Relaxed surfaces of In2GeTe (I-42d)

Miller indices refer to the conventional cell with roughly a = 6.5 Å, c = 13.0 Å. A slab's termination, or an adsorbate's site, needn't be the most stable one. Unless it was free, the lattice is the bulk crystal's, which may come from another functional.

A (110) slab with H added as an adsorbate (4 Ge, 1 H, 8 In and 4 Te atoms, net moment 1 μB), relaxed in r2SCAN+rVV10 with the first 8 atoms held:
17
Lattice="7.7996 0 0 -2.6166 7.3476 0 0 0 21.4797" pbc="T T F"
Ge 2.795 3.685 5.604
Te 7.657 0.011 5.997
In 0.53 2.729 6.565
In 2.514 6.052 6.735
In 3.718 2.68 7.924
Ge 3.724 0.1 8.407
Te 6.409 3.759 8.455
In -1.408 6.712 8.462
Te 2.567 3.739 10.508
In 2.459 6.704 10.541
Ge 7.601 0.082 10.565
In -0.118 2.665 10.894
In -1.301 6.27 12.306
Ge 6.325 3.752 12.878
In 3.82 2.84 13.029
Te 1.238 7.258 13.075
H -0.656 3.408 14.141

A (110) slab with H added as an adsorbate (4 Ge, 1 H, 8 In and 4 Te atoms, net moment 1 μB), relaxed in r2SCAN+rVV10 with the first 8 atoms held:
17
Lattice="7.7996 0 0 -2.6166 7.3476 0 0 0 21.4797" pbc="T T F"
Ge 2.795 3.685 5.604
Te 7.657 0.011 5.997
In 0.53 2.729 6.565
In 2.514 6.052 6.735
In 3.718 2.68 7.924
Ge 3.724 0.1 8.407
Te 6.409 3.759 8.455
In -1.408 6.712 8.462
Te 2.539 3.753 10.506
In 2.467 6.715 10.541
Ge 7.608 0.095 10.568
In -0.136 2.681 10.938
In -1.289 6.285 12.323
Ge 6.299 3.766 12.909
In 3.827 2.843 12.972
Te 1.251 7.305 13.064
H 2.658 3.299 14.168

A (110) slab with H added as an adsorbate (4 Ge, 1 H, 8 In and 4 Te atoms, net moment 1 μB), relaxed in r2SCAN+rVV10 with the first 8 atoms held:
17
Lattice="7.7996 0 0 -2.6166 7.3476 0 0 0 21.4797" pbc="T T F"
Ge 2.795 3.685 5.604
Te 7.657 0.011 5.997
In 0.53 2.729 6.565
In 2.514 6.052 6.735
In 3.718 2.68 7.924
Ge 3.724 0.1 8.407
Te 6.409 3.759 8.455
In -1.408 6.712 8.462
Te 2.451 3.764 10.496
In 2.475 6.735 10.535
Ge 5.031 7.314 10.604
In -0.205 2.57 10.93
In 4.33 2.752 12.402
Ge -1.248 4.015 12.897
In -1.608 6.689 12.869
Te 3.841 0.064 13.036
H -2.193 7.314 14.374

A (110) slab (4 Ge, 8 In and 4 Te atoms), relaxed in r2SCAN+rVV10 with the first 8 atoms held:
16
Lattice="7.7996 0 0 -2.6166 7.3476 0 0 0 21.4797" pbc="T T F"
Ge 2.795 3.685 5.604
Te 7.657 0.011 5.997
In 0.53 2.729 6.565
In 2.514 6.052 6.735
In 3.718 2.68 7.924
Ge 3.724 0.1 8.407
Te 6.409 3.759 8.455
In -1.408 6.712 8.462
Te 2.511 3.767 10.524
In 2.496 6.72 10.517
Ge 7.628 0.103 10.574
In -0.178 2.684 11.056
In -1.376 6.061 12.247
In 4.433 2.743 12.416
Te 3.76 0.026 12.984
Ge -1.097 3.692 13.376
